Relaxed crystal structures

Mn2BrCl3 (P21), relaxed in r2SCAN+U:
{"group": "P2_1", "cell": {"a": 5.969, "b": 6.295, "c": 7.622, "beta": 90.06}, "sites": [["Mn", "2a", 0.7338, 0.992, 0.8692], ["Mn", "2a", 0.7496, 0.0126, 0.3807], ["Br", "2a", 0.0143, 0.3363, 0.8728], ["Cl", "2a", 0.0285, 0.3364, 0.377], ["Cl", "2a", 0.4755, 0.6681, 0.8727], ["Cl", "2a", 0.4811, 0.669, 0.3772]]}

NiMn2Cl6 (Pnnm), relaxed in r2SCAN+U:
{"group": "Pnnm", "cell": {"a": 5.77, "b": 6.044, "c": 11.057}, "sites": [["Ni", "2a", 0, 0, 0], ["Mn", "4e", 0, 0, 0.3337], ["Cl", "4g", 0.2651, 0.323, 0], ["Cl", "8h", 0.2774, 0.3343, 0.3398]]}
